Relaxed structures from a DFT study of an O vacancy holding one H in amorphous Sn-Zn oxide (Sn:Zn = 1:2)

They can include metastable forms and reference structures, such as a clean host or a free molecule. Learned potentials proposed many of the starting structures, and made any amorphous part.

A periodic cell (HO87Sn22Zn44, charge +1), relaxed in r2SCAN:
154
Lattice="12.3162 0 0 0 12.3162 0 0 0 12.3162" pbc="T T T"
Zn 0.236 2.914 0.027
Zn 6.75 9.799 0.014
O 4.615 7.726 0.117
O 1.906 1.592 0.223
O 4.846 0.951 0.521
O 10.686 2.396 0.473
Zn 3.687 2.666 0.467
Zn 1.152 7.442 0.537
O 0.162 4.672 0.727
Zn 6.692 1.699 0.823
O 2.596 6.061 0.8
O 2.102 9.07 0.821
O 5.006 10.3 0.813
O 5.518 3.496 0.897
Sn 10.993 6.089 0.934
O 9.519 7.527 0.943
O 11.422 9.769 0.884
Zn 10.732 0.498 0.981
O 8.117 3.113 1.431
Sn 0.87 10.627 1.364
Sn 9.527 9.497 1.571
O 2.659 11.578 1.816
O 0.113 0.168 1.912
Sn 4.235 6.742 1.872
O 7.485 9.468 1.862
O 9.442 11.658 2.005
Sn 4.726 11.857 2.027
O 2.383 3.099 2.086
Zn 9.956 3.182 2.087
Zn 1.392 4.9 2.211
O 0.069 7.106 2.157
Sn 1.927 1.111 2.268
Sn 6.724 4.187 2.377
O 6.046 6.057 2.393
O 6.718 0.425 2.465
O 10.225 5.092 2.491
O 3.921 1.058 3.157
O 4.543 8.285 3.165
O 3.288 5.613 3.301
O 0.983 9.899 3.327
Zn 3.614 3.655 3.401
O 10.252 9.016 3.426
Sn 6.443 9.181 3.544
O 10.802 2.774 3.709
Sn 8.474 12.229 3.654
O 5.484 3.371 3.777
O 5.251 10.807 3.783
Sn 12.092 8.221 3.872
Zn 2.931 9.046 3.94
Zn 5.807 1.456 3.988
O 7.875 4.617 3.986
O 0.707 4.668 4.127
O 1.416 0.837 4.212
Sn 11.031 4.702 4.325
O 7.515 7.704 4.281
Zn 6.696 6.039 4.529
O 7.922 10.467 4.513
Zn 11.829 1.426 4.559
Zn 9.367 7.71 4.702
O 1.646 7.755 4.74
O 10.229 0.154 4.782
Zn 2.098 5.886 4.813
O 10.989 6.667 4.777
Zn 1.385 11.226 4.839
O 7.679 1.359 4.865
Zn 3.097 1.306 5.16
O 3.123 3.239 5.302
Zn 8.139 3.272 5.343
O 3.035 10.329 5.429
Zn 11.043 10.817 5.643
O 4.873 0.653 5.677
O 11.844 9.096 5.744
Zn 4.804 3.981 5.75
O 9.91 4.084 5.946
O 5.957 9.166 5.929
Sn 4.882 10.95 5.891
O 5.633 5.798 6.135
O 0.002 2.381 6.221
Zn 1.46 3.647 6.301
O 0.298 11.773 6.325
Sn 7.973 9.915 6.529
Zn 9.639 0.769 6.597
O 6.427 3.276 6.572
Zn 1.21 8.207 6.571
O 1.853 5.532 6.718
O 9.092 8.235 6.667
Zn 6.443 1.3 6.754
O 6.746 11.528 6.835
H 2.619 0.665 6.905
Zn 5.309 7.591 6.864
O 9.581 11.069 6.947
O 8.611 2.154 7.489
O 3.427 7.772 7.477
Sn 0.606 1.004 7.56
Sn 9.797 3.819 7.933
Zn 10.831 8.544 7.902
Sn 6.324 4.768 7.99
O 8.311 5.156 7.955
O 4.476 10.834 8.018
O 4.268 4.357 8.059
Zn 8.282 7.111 8.125
O 1.725 2.729 8.194
Zn 3.316 0.044 8.328
O 11.035 0.938 8.289
Sn 3.012 5.941 8.279
O 0.42 8.26 8.284
O 6.314 6.82 8.562
O 7.59 9.583 8.578
O 6.018 0.937 8.725
Zn 3.57 9.179 8.822
Zn 10.131 11.546 8.798
O 11.267 4.767 8.861
Sn 6.5 11.243 8.935
O 1.339 11.965 9.006
Zn 3.471 2.975 9.283
Zn 0.572 3.818 9.334
O 9.744 7.542 9.331
O 8.385 12.237 9.324
Sn 7.692 1.879 9.457
O 11.052 10.046 9.493
Zn 0.729 10.082 9.451
O 6.541 3.553 9.598
O 1.602 5.499 9.705
O 9.459 2.908 9.846
O 3.476 1.16 9.906
O 3.992 6.388 10.009
Zn 0.845 7.366 9.982
Zn 10.878 1.54 10.245
Zn 10.613 6.051 10.241
O 2.155 8.903 10.228
O 4.904 9.139 10.226
Zn 8.833 9.003 10.261
O 0.389 2.15 10.51
Sn 5.681 7.288 10.596
Sn 1.76 0.422 10.904
O 6.443 11.372 10.947
Zn 4.819 0.145 11.098
O 3.743 3.709 11.107
O 3.261 11.309 11.113
Zn 5.697 4.079 11.322
Zn 2.874 5.423 11.331
O 7.327 8.231 11.263
O 10.365 0.096 11.385
Zn 11.061 10.566 11.416
Zn 8.423 12.034 11.408
O 7.74 1.652 11.489
O 6.587 5.743 11.516
O 12.014 7.001 11.522
O 0.652 11.24 11.668
O 9.684 5.258 11.81
Sn 3.583 9.472 11.818
Zn 9.134 3.305 11.856
O 8.977 10.149 11.908
Zn 8.161 6.63 12.202

A periodic cell (HO87Sn22Zn44, charge +1), relaxed in HSE06:
154
Lattice="12.3162 0 0 0 12.3162 0 0 0 12.3162" pbc="T T T"
Zn 0.215 2.906 0.045
Zn 6.738 9.795 0.025
O 4.595 7.722 0.136
O 1.915 1.577 0.22
O 4.852 0.927 0.532
O 10.674 2.394 0.507
Zn 3.698 2.647 0.466
Zn 1.162 7.418 0.532
O 0.149 4.677 0.727
Zn 6.693 1.692 0.827
O 2.61 6.049 0.811
O 2.079 9.074 0.773
O 4.996 10.309 0.796
O 5.527 3.475 0.897
Sn 10.99 6.096 0.934
O 9.531 7.541 0.921
O 11.404 9.811 0.883
Zn 10.724 0.492 0.993
Sn 0.872 10.627 1.336
O 8.107 3.113 1.447
Sn 9.518 9.5 1.564
O 2.666 11.566 1.795
O 0.134 0.16 1.875
Sn 4.242 6.737 1.882
O 7.486 9.461 1.876
O 9.429 11.657 2.026
Sn 4.728 11.841 2.03
O 2.387 3.07 2.087
Zn 9.944 3.214 2.107
O 0.053 7.127 2.132
Zn 1.392 4.877 2.199
Sn 1.94 1.086 2.254
Sn 6.707 4.169 2.38
O 6.041 6.033 2.381
O 6.719 0.407 2.472
O 10.235 5.12 2.502
O 3.92 1.027 3.151
O 4.562 8.277 3.167
O 3.305 5.618 3.309
O 0.993 9.893 3.284
Zn 3.596 3.659 3.41
O 10.246 9.006 3.392
Sn 6.458 9.179 3.555
O 10.809 2.809 3.723
Sn 8.468 12.222 3.666
O 5.473 3.355 3.767
Sn 12.093 8.241 3.824
O 5.269 10.793 3.78
Zn 5.804 1.441 3.98
O 7.859 4.598 3.973
Zn 2.944 9.026 3.968
O 0.707 4.687 4.104
O 1.417 0.826 4.183
Sn 11.045 4.727 4.325
O 7.527 7.716 4.298
Zn 6.718 6.042 4.515
O 7.93 10.468 4.527
Zn 11.84 1.452 4.559
Zn 9.392 7.746 4.725
O 1.626 7.756 4.732
O 10.218 0.177 4.776
Zn 2.089 5.892 4.811
O 11.012 6.687 4.764
Zn 1.384 11.211 4.822
O 7.68 1.357 4.856
Zn 3.097 1.299 5.14
O 3.143 3.23 5.308
Zn 8.158 3.275 5.343
O 3.059 10.349 5.411
O 11.851 9.14 5.649
Zn 11.035 10.843 5.642
O 4.871 0.636 5.673
Zn 4.83 3.983 5.733
O 5.972 9.176 5.942
Sn 4.895 10.946 5.889
O 9.935 4.111 5.952
O 5.664 5.796 6.138
O 0.036 2.378 6.224
Zn 1.501 3.636 6.335
O 0.305 11.786 6.31
Zn 1.071 8.175 6.54
Sn 7.974 9.925 6.539
Zn 9.651 0.783 6.596
O 6.441 3.282 6.575
Zn 6.434 1.31 6.738
O 1.879 5.526 6.725
O 9.095 8.259 6.698
O 6.75 11.531 6.826
H 2.608 0.667 6.908
Zn 5.332 7.584 6.872
O 9.574 11.081 6.945
O 8.639 2.18 7.488
O 3.474 7.745 7.501
Sn 0.616 0.998 7.551
Sn 9.794 3.839 7.93
O 8.307 5.155 7.939
Sn 6.327 4.77 7.984
Zn 10.782 8.551 8.035
O 4.499 10.838 8.016
O 4.282 4.363 8.066
Zn 8.276 7.102 8.131
O 1.727 2.712 8.21
Zn 3.312 0.026 8.339
O 11.054 0.936 8.284
Sn 3.034 5.938 8.281
O 0.369 8.235 8.274
O 6.318 6.803 8.584
O 7.585 9.619 8.581
O 6.044 0.962 8.703
Zn 3.584 9.168 8.82
Zn 10.134 11.556 8.788
O 11.255 4.761 8.87
Sn 6.512 11.283 8.913
O 1.339 11.984 9.007
Zn 3.479 2.965 9.289
Zn 0.572 3.818 9.335
O 8.388 12.263 9.314
Sn 7.703 1.9 9.448
O 9.689 7.533 9.39
Zn 0.732 10.11 9.524
O 11.051 10.059 9.505
O 6.56 3.566 9.587
O 1.62 5.495 9.689
O 9.46 2.913 9.84
O 3.479 1.146 9.915
O 3.995 6.374 10.018
Zn 0.849 7.353 9.959
Zn 10.883 1.542 10.233
O 2.148 8.896 10.206
O 4.886 9.111 10.25
Zn 10.604 6.039 10.265
Zn 8.761 9.013 10.277
O 0.389 2.153 10.527
Sn 5.663 7.274 10.618
Sn 1.762 0.432 10.9
O 6.434 11.371 10.91
Zn 4.804 0.11 11.12
O 3.751 3.696 11.111
O 3.238 11.292 11.104
Zn 5.702 4.073 11.318
Zn 2.882 5.408 11.332
O 7.293 8.219 11.288
O 10.35 0.113 11.387
Zn 11.029 10.587 11.423
Zn 8.411 12.048 11.388
O 7.726 1.663 11.475
O 6.57 5.743 11.532
O 12.022 6.979 11.511
O 0.647 11.242 11.635
O 9.677 5.252 11.836
Sn 3.576 9.465 11.812
Zn 9.135 3.289 11.866
O 8.946 10.161 11.917
Zn 8.156 6.624 12.21

A periodic cell (O88Sn22Zn44), relaxed in r2SCAN:
154
Lattice="12.3162 0 0 0 12.3162 0 0 0 12.3162" pbc="T T T"
O 4.612 7.712 0.099
O 1.857 1.619 0.219
O 10.734 2.379 0.423
O 4.838 0.95 0.476
Zn 3.734 2.675 0.469
O 0.181 4.686 0.6
Zn 1.124 7.484 0.555
Zn 6.721 1.682 0.744
O 2.09 9.104 0.837
O 4.99 10.3 0.792
Zn 10.735 0.476 0.935
O 5.595 3.452 0.886
O 2.582 6.092 0.856
Sn 10.994 6.089 0.899
O 11.42 9.793 0.912
O 9.487 7.508 1.027
O 8.156 3.032 1.435
Sn 0.854 10.651 1.425
Sn 9.514 9.505 1.557
O 7.462 9.502 1.819
O 2.62 11.62 1.84
Sn 4.269 6.741 1.868
O 9.394 11.659 1.942
Sn 4.703 11.868 1.993
O 0.04 0.226 2.083
Zn 9.981 3.088 2.072
O 2.463 3.156 2.052
Zn 1.384 4.896 2.113
O 0.041 7.112 2.162
Sn 1.96 1.183 2.266
O 6.091 6.031 2.332
O 6.669 0.413 2.402
Sn 6.767 4.144 2.37
O 10.269 5.003 2.419
O 3.936 1.094 3.109
O 4.524 8.309 3.136
Zn 3.641 3.71 3.426
O 3.411 5.655 3.351
O 0.956 9.912 3.374
O 10.267 9.084 3.451
Sn 6.398 9.192 3.487
Sn 8.346 12.191 3.565
O 10.93 2.677 3.659
O 5.499 3.394 3.792
O 5.205 10.823 3.764
O 7.932 4.597 3.945
Sn 12.095 8.184 3.919
Zn 11.732 0.995 4.038
Zn 5.751 1.474 3.98
O 0.728 4.678 3.992
Zn 2.905 9.023 3.966
O 1.43 0.948 4.195
Sn 11.073 4.647 4.241
O 7.497 7.719 4.173
Zn 6.734 6.033 4.452
O 7.838 10.441 4.468
O 10.088 0.057 4.65
Zn 9.339 7.676 4.611
O 10.954 6.622 4.7
O 1.642 7.716 4.728
O 7.623 1.333 4.811
Zn 2.117 5.802 4.771
Zn 1.432 11.3 4.835
Zn 3.041 1.457 5.256
Zn 8.167 3.258 5.341
O 3.076 3.428 5.343
O 3.001 10.34 5.435
Zn 10.879 10.664 5.424
O 4.803 0.668 5.678
Zn 4.824 4.041 5.839
O 9.957 4.083 5.827
O 11.742 9.01 5.799
O 5.887 9.133 5.927
Sn 4.849 10.96 5.877
O 0.023 11.91 5.989
O 5.792 5.809 6.097
Zn 9.544 0.625 6.51
O 6.507 3.25 6.529
Sn 7.873 9.827 6.486
Zn 1.513 3.668 6.582
O 9.007 8.159 6.559
Zn 6.398 1.298 6.711
O 1.784 5.718 6.709
Zn 1.438 7.798 6.681
O 9.511 10.96 6.844
O 6.712 11.516 6.786
Zn 5.302 7.507 6.902
O 2.321 1.1 7.038
O 12.133 2.761 7.118
O 8.746 2.132 7.4
Sn 0.412 0.829 7.499
O 3.444 7.631 7.561
Zn 10.908 8.431 7.626
Sn 10.139 3.685 7.797
O 8.523 5.034 7.921
O 4.535 4.398 7.99
Sn 6.531 4.753 7.958
Zn 8.405 6.986 8.041
O 4.445 10.839 8.013
Zn 3.274 0.039 8.317
O 10.929 0.643 8.286
O 0.456 8.265 8.251
O 2.195 3.701 8.44
Sn 2.969 5.692 8.382
O 7.561 9.594 8.546
O 6.453 6.79 8.558
O 6.067 0.978 8.689
Zn 10.014 11.296 8.73
Zn 3.562 9.111 8.811
O 11.315 4.859 8.899
Sn 6.487 11.264 8.896
O 1.28 11.889 8.998
O 9.817 7.575 9.208
Zn 3.763 2.979 9.325
Zn 0.704 10.023 9.293
O 8.377 12.197 9.278
Sn 7.813 1.885 9.37
Zn 0.591 3.933 9.448
O 6.67 3.55 9.601
O 11.062 9.98 9.554
O 9.611 2.84 9.766
O 3.47 1.17 9.906
O 1.566 5.709 9.927
O 4.081 6.27 10.01
Zn 0.777 7.457 10.031
Zn 10.927 1.408 10.168
Zn 10.569 6.08 10.209
O 2.144 8.947 10.239
Zn 8.872 8.966 10.201
O 4.895 9.105 10.215
O 0.439 2.1 10.367
Sn 5.717 7.26 10.554
Sn 1.758 0.415 10.885
O 6.432 11.372 10.914
Zn 4.808 0.133 11.063
O 3.242 11.314 11.133
O 3.836 3.733 11.157
O 7.351 8.226 11.224
Zn 5.787 4.076 11.317
O 10.363 0.06 11.38
O 7.808 1.653 11.425
Zn 2.912 5.448 11.386
Zn 11.11 10.546 11.414
Zn 8.433 12.007 11.364
O 6.616 5.752 11.545
O 11.922 7.119 11.584
Zn 9.208 3.282 11.78
O 9.67 5.265 11.787
Sn 3.565 9.457 11.803
O 0.616 11.372 11.813
O 8.983 10.116 11.877
Zn 0.249 2.903 12.258
Zn 8.149 6.647 12.252
Zn 6.747 9.798 12.275

A periodic cell (O88Sn22Zn44), relaxed in HSE06:
154
Lattice="12.3162 0 0 0 12.3162 0 0 0 12.3162" pbc="T T T"
O 4.597 7.71 0.114
O 1.868 1.605 0.228
O 10.725 2.377 0.446
O 4.847 0.93 0.488
Zn 3.745 2.659 0.475
O 0.169 4.684 0.62
Zn 1.129 7.474 0.578
Zn 6.727 1.678 0.75
O 2.076 9.114 0.82
O 4.988 10.307 0.779
Zn 10.732 0.468 0.94
O 5.602 3.437 0.886
O 2.592 6.088 0.858
Sn 10.998 6.099 0.901
O 11.408 9.829 0.913
O 9.503 7.522 1.003
O 8.144 3.04 1.449
Sn 0.851 10.654 1.421
Sn 9.512 9.508 1.546
O 7.465 9.495 1.817
O 2.622 11.604 1.843
Sn 4.264 6.739 1.872
O 9.383 11.655 1.954
Sn 4.706 11.855 1.994
O 0.056 0.228 2.077
O 2.467 3.13 2.064
Zn 9.972 3.125 2.075
Zn 1.388 4.872 2.115
O 0.025 7.13 2.167
Sn 1.977 1.162 2.265
O 6.063 6.002 2.331
O 6.672 0.395 2.415
Sn 6.75 4.13 2.374
O 10.271 5.032 2.426
O 3.937 1.066 3.101
O 4.529 8.304 3.13
O 3.398 5.659 3.346
Zn 3.633 3.715 3.44
O 10.259 9.072 3.422
O 0.94 9.91 3.363
Sn 6.401 9.194 3.473
Sn 8.345 12.179 3.572
O 10.928 2.705 3.659
O 5.494 3.375 3.785
O 5.211 10.806 3.76
O 7.911 4.592 3.937
Sn 12.08 8.194 3.919
Zn 11.732 1.018 4.011
Zn 5.753 1.458 3.974
O 0.717 4.687 3.997
Zn 2.906 9.018 3.974
O 1.435 0.94 4.183
Sn 11.072 4.665 4.239
O 7.479 7.725 4.164
Zn 6.727 6.035 4.443
O 7.831 10.44 4.47
O 10.09 0.069 4.635
Zn 9.332 7.7 4.605
O 10.949 6.63 4.694
O 1.621 7.732 4.738
O 7.637 1.322 4.811
Zn 2.096 5.821 4.762
Zn 1.431 11.294 4.825
Zn 3.04 1.446 5.262
Zn 8.168 3.268 5.339
O 3.089 3.414 5.349
O 3.016 10.35 5.426
Zn 10.877 10.687 5.435
O 4.806 0.65 5.669
O 9.978 4.084 5.828
O 11.702 9.014 5.78
Zn 4.829 4.043 5.852
O 5.889 9.141 5.946
Sn 4.857 10.953 5.878
O 0.034 11.909 5.994
O 5.803 5.808 6.103
Zn 9.525 0.638 6.488
O 6.514 3.256 6.534
Sn 7.864 9.834 6.486
Zn 1.532 3.665 6.591
O 8.98 8.17 6.553
Zn 6.389 1.306 6.702
O 1.82 5.714 6.715
Zn 1.461 7.775 6.699
O 9.49 10.976 6.832
O 6.708 11.517 6.779
Zn 5.313 7.502 6.913
O 2.317 1.085 7.041
O 12.151 2.757 7.143
O 8.762 2.146 7.407
Sn 0.415 0.826 7.494
O 3.457 7.621 7.582
Zn 10.908 8.42 7.614
Sn 10.133 3.691 7.794
O 8.519 5.029 7.902
O 4.548 4.405 7.995
Sn 6.535 4.753 7.959
Zn 8.408 6.98 8.034
O 4.46 10.847 8.012
O 0.455 8.275 8.242
Zn 3.262 0.028 8.33
O 10.943 0.645 8.282
O 2.214 3.706 8.446
Sn 2.989 5.684 8.389
O 7.564 9.624 8.539
O 6.458 6.776 8.572
O 6.09 0.993 8.673
Zn 10.014 11.309 8.709
Zn 3.573 9.111 8.825
O 11.305 4.845 8.898
Sn 6.502 11.292 8.876
O 1.271 11.904 9.008
O 9.816 7.571 9.201
Zn 3.757 2.971 9.348
Zn 0.693 10.031 9.297
O 8.38 12.217 9.272
Sn 7.82 1.897 9.369
Zn 0.592 3.924 9.424
O 6.685 3.557 9.595
O 11.049 9.992 9.556
O 9.61 2.839 9.763
O 3.464 1.156 9.918
O 1.582 5.713 9.909
O 4.094 6.26 10.012
Zn 0.794 7.458 10.024
Zn 10.936 1.408 10.156
Zn 10.574 6.08 10.212
O 2.141 8.955 10.237
Zn 8.862 8.969 10.189
O 4.883 9.082 10.242
O 0.444 2.104 10.391
Sn 5.712 7.252 10.567
Sn 1.758 0.417 10.894
O 6.423 11.367 10.879
Zn 4.796 0.101 11.084
O 3.224 11.301 11.138
O 3.843 3.729 11.168
O 7.346 8.217 11.212
Zn 5.793 4.079 11.319
Zn 8.434 12.012 11.345
O 10.359 0.073 11.381
O 7.8 1.656 11.416
Zn 2.915 5.444 11.383
Zn 11.102 10.566 11.412
O 6.606 5.76 11.559
O 11.941 7.099 11.585
Zn 9.219 3.274 11.778
O 9.679 5.269 11.796
Sn 3.559 9.453 11.808
O 0.615 11.387 11.819
O 8.967 10.121 11.877
Zn 8.159 6.647 12.24
Zn 0.239 2.893 12.279
Zn 6.749 9.793 12.263

A periodic cell (O88Sn22Zn44), relaxed in r2SCAN:
154
Lattice="12.3162 0 0 0 12.3162 0 0 0 12.3162" pbc="T T T"
Zn 0.243 2.858 0.019
O 4.642 7.692 0.093
O 1.903 1.533 0.212
Zn 3.678 2.618 0.436
O 4.847 0.917 0.477
O 10.691 2.354 0.467
Zn 1.135 7.42 0.51
O 0.176 4.636 0.666
Zn 6.696 1.665 0.774
O 2.592 6.046 0.775
O 2.121 9.025 0.791
O 5.021 10.274 0.773
O 5.525 3.454 0.859
Sn 10.996 6.035 0.901
O 11.421 9.714 0.86
Zn 10.745 0.449 0.966
O 9.517 7.475 0.951
O 8.124 3.076 1.398
Sn 0.87 10.569 1.374
Sn 9.528 9.462 1.548
Sn 4.228 6.734 1.849
O 7.482 9.427 1.818
O 2.663 11.534 1.81
O 0.111 0.111 1.896
O 2.38 3.072 2.038
O 9.422 11.614 1.954
Sn 4.717 11.83 1.989
Zn 9.949 3.099 2.096
O 0.061 7.047 2.124
Zn 1.39 4.877 2.166
Sn 1.917 1.069 2.269
Sn 6.726 4.165 2.327
O 6.715 0.391 2.405
O 6.04 6.033 2.351
O 10.244 5.015 2.451
O 3.928 1.05 3.108
O 4.509 8.284 3.132
Zn 3.613 3.636 3.343
O 3.302 5.593 3.266
O 0.984 9.779 3.271
O 10.267 9.013 3.421
Sn 6.419 9.16 3.498
Sn 8.446 12.203 3.6
O 10.818 2.711 3.716
O 5.482 3.362 3.733
O 5.244 10.793 3.745
Zn 5.809 1.442 3.927
O 7.877 4.598 3.931
Sn 12.107 8.168 3.857
Zn 2.842 9.073 3.856
O 0.716 4.649 4.073
O 1.421 0.888 4.193
O 7.508 7.68 4.202
Sn 11.049 4.649 4.292
Zn 6.699 6.018 4.478
O 7.904 10.436 4.46
Zn 11.84 1.362 4.621
Zn 9.355 7.661 4.636
O 10.165 0.103 4.711
O 10.976 6.62 4.717
O 1.648 7.693 4.725
O 7.668 1.366 4.786
Zn 2.125 5.824 4.79
Zn 3.158 1.404 5.166
Zn 8.156 3.248 5.287
O 3.127 3.339 5.268
Zn 1.625 11.455 5.264
O 3.077 10.241 5.423
Zn 10.999 10.717 5.461
O 4.954 0.644 5.609
Zn 4.85 3.985 5.694
O 11.81 9.01 5.771
O 9.883 4.105 5.903
O 5.964 9.145 5.888
Sn 4.903 10.95 5.863
O 5.671 5.787 6.103
O 0.038 11.894 6.19
O 12.263 2.444 6.276
Zn 1.467 3.638 6.333
O 6.456 3.26 6.536
Sn 7.978 9.868 6.477
Zn 9.715 0.686 6.573
Zn 1.245 8.081 6.56
O 9.054 8.164 6.59
Zn 6.502 1.275 6.698
O 1.837 5.553 6.717
O 2.484 0.497 6.764
Zn 5.327 7.571 6.832
O 6.787 11.5 6.795
O 9.613 10.975 6.898
O 8.646 2.09 7.435
Sn 0.642 0.997 7.534
O 3.457 7.729 7.468
Zn 10.867 8.514 7.752
Sn 9.834 3.757 7.88
O 4.291 4.332 8.035
Sn 6.347 4.731 7.968
O 8.338 5.096 7.966
O 4.543 10.774 8.001
Zn 8.305 7.057 8.078
O 1.745 2.766 8.206
O 11.051 0.898 8.28
Sn 3.031 5.903 8.273
O 0.445 8.234 8.26
Zn 3.372 12.294 8.364
O 6.337 6.781 8.536
O 7.61 9.538 8.535
O 6.048 0.9 8.681
Zn 10.169 11.488 8.741
O 11.275 4.733 8.829
Zn 3.596 9.145 8.8
Sn 6.537 11.207 8.892
O 1.296 11.919 9.021
O 9.787 7.516 9.24
Zn 3.464 2.94 9.261
Zn 0.57 3.799 9.348
O 8.42 12.191 9.29
Sn 7.719 1.837 9.418
Zn 0.731 10.036 9.428
O 11.048 9.992 9.488
O 6.553 3.505 9.572
O 1.612 5.485 9.7
O 9.478 2.865 9.809
O 3.482 1.129 9.914
O 4.017 6.341 9.999
Zn 0.842 7.338 9.959
Zn 10.893 1.485 10.21
Zn 10.608 6.027 10.191
O 2.175 8.86 10.202
Zn 8.885 8.97 10.198
O 4.925 9.094 10.209
O 0.393 2.116 10.5
Sn 5.706 7.248 10.569
Sn 1.758 0.367 10.89
O 6.464 11.335 10.905
Zn 4.835 0.095 11.065
O 3.745 3.677 11.086
O 3.275 11.261 11.075
O 7.366 8.186 11.209
Zn 5.699 4.042 11.285
Zn 2.879 5.393 11.318
O 10.386 0.057 11.372
Zn 11.083 10.527 11.399
Zn 8.449 11.989 11.375
O 7.762 1.608 11.454
O 6.603 5.7 11.496
O 12.001 6.977 11.492
O 0.67 11.182 11.678
Zn 9.157 3.261 11.827
O 9.69 5.224 11.767
Sn 3.595 9.429 11.791
O 8.985 10.101 11.872
Zn 8.173 6.597 12.179
Zn 6.77 9.762 12.278

A periodic cell (HO87Sn22Zn44, net moment 1 μB), relaxed in r2SCAN:
154
Lattice="12.3162 0 0 0 12.3162 0 0 0 12.3162" pbc="T T T"
O 4.611 7.719 0.092
O 1.884 1.622 0.222
O 4.85 0.953 0.472
O 10.739 2.393 0.45
Zn 3.732 2.679 0.469
O 0.19 4.684 0.641
Zn 1.136 7.494 0.561
Zn 6.731 1.688 0.746
O 2.587 6.094 0.842
O 2.101 9.116 0.841
O 4.999 10.301 0.794
Zn 10.751 0.492 0.947
O 5.584 3.458 0.874
Sn 11.007 6.093 0.912
O 11.436 9.806 0.911
O 9.504 7.516 1.016
O 8.155 3.054 1.431
Sn 0.868 10.667 1.424
Sn 9.529 9.51 1.554
O 7.477 9.506 1.817
Sn 4.264 6.747 1.857
O 2.637 11.622 1.851
O 9.423 11.665 1.953
Sn 4.723 11.872 1.991
O 0.065 0.25 2.108
Zn 9.976 3.109 2.095
O 2.457 3.156 2.073
Zn 1.395 4.902 2.146
O 0.067 7.111 2.177
Sn 1.979 1.183 2.283
O 6.078 6.045 2.327
O 6.691 0.414 2.404
Sn 6.75 4.159 2.354
O 10.282 5.022 2.444
O 3.952 1.096 3.113
O 4.534 8.303 3.136
O 3.385 5.64 3.332
O 10.271 9.075 3.442
O 0.962 9.935 3.372
Zn 3.622 3.693 3.465
Sn 6.417 9.19 3.486
Sn 8.384 12.198 3.579
O 10.927 2.694 3.687
O 5.491 3.402 3.788
O 5.218 10.813 3.757
O 7.912 4.616 3.919
Sn 12.101 8.213 3.918
Zn 5.794 1.49 3.957
Zn 2.933 9.057 3.951
Zn 11.761 1.03 4.069
O 0.744 4.66 4.068
O 1.473 0.95 4.24
O 7.509 7.716 4.178
Sn 11.074 4.665 4.27
Zn 6.723 6.038 4.457
O 7.856 10.448 4.47
Zn 9.352 7.671 4.615
O 10.127 0.068 4.678
Zn 2.119 5.875 4.746
O 10.988 6.647 4.717
O 1.659 7.765 4.722
O 7.661 1.354 4.801
Zn 1.43 11.284 4.846
Zn 3.102 1.396 5.272
Zn 8.154 3.283 5.316
O 3.072 3.338 5.386
O 3.028 10.359 5.431
Zn 10.93 10.708 5.482
O 4.883 0.671 5.634
Zn 4.808 4.028 5.85
O 9.88 4.176 5.817
O 11.777 9.043 5.805
O 5.91 9.136 5.923
Sn 4.883 10.963 5.876
O 0.089 11.945 6.044
O 5.763 5.811 6.091
Zn 9.576 0.654 6.539
O 6.504 3.266 6.523
Zn 1.408 3.769 6.473
Sn 7.903 9.835 6.487
O 9.033 8.166 6.566
Zn 6.455 1.307 6.71
O 1.793 5.751 6.682
Zn 1.441 7.843 6.673
O 6.738 11.519 6.788
H 2.696 0.752 6.916
Zn 5.305 7.52 6.896
O 9.53 10.974 6.861
O 12.018 2.871 7.003
O 8.726 2.152 7.407
Sn 0.413 0.949 7.524
O 3.445 7.638 7.553
Zn 10.913 8.443 7.644
Sn 10.111 3.732 7.786
O 4.523 4.395 7.989
Sn 6.523 4.762 7.959
O 8.508 5.065 7.954
O 4.473 10.826 8.007
Zn 8.399 7.017 8.059
Zn 3.269 0.016 8.296
O 10.917 0.681 8.282
O 2.158 3.652 8.344
O 0.463 8.261 8.256
Sn 2.968 5.691 8.356
O 7.578 9.593 8.547
O 6.443 6.801 8.552
O 6.08 0.975 8.684
Zn 10.039 11.321 8.745
Zn 3.576 9.108 8.812
O 11.31 4.873 8.911
Sn 6.506 11.265 8.898
O 1.344 11.886 8.98
O 9.821 7.59 9.225
Zn 3.731 2.995 9.309
Zn 0.731 10.028 9.27
O 8.389 12.201 9.289
Sn 7.815 1.894 9.377
Zn 0.591 3.93 9.418
O 11.095 10 9.55
O 6.654 3.551 9.594
O 9.601 2.862 9.777
O 3.47 1.171 9.852
O 1.577 5.682 9.896
O 4.08 6.274 9.995
Zn 0.795 7.446 10.031
Zn 10.92 1.436 10.172
Zn 10.573 6.09 10.221
O 2.155 8.944 10.242
Zn 8.872 8.979 10.211
O 4.905 9.111 10.215
O 0.439 2.118 10.387
Sn 5.716 7.263 10.556
Sn 1.77 0.427 10.88
O 6.439 11.374 10.915
Zn 4.822 0.149 11.051
O 3.824 3.728 11.141
O 3.257 11.33 11.13
O 7.353 8.228 11.228
Zn 5.781 4.079 11.305
O 10.379 0.077 11.388
O 7.81 1.655 11.43
Zn 2.918 5.453 11.374
Zn 11.126 10.561 11.411
Zn 8.446 12.017 11.37
O 6.616 5.754 11.543
O 11.95 7.109 11.588
Zn 9.216 3.29 11.791
O 9.682 5.272 11.802
Sn 3.574 9.469 11.8
O 0.628 11.393 11.818
O 8.997 10.127 11.877
Zn 8.159 6.649 12.245
Zn 0.257 2.912 12.273
Zn 6.753 9.803 12.275
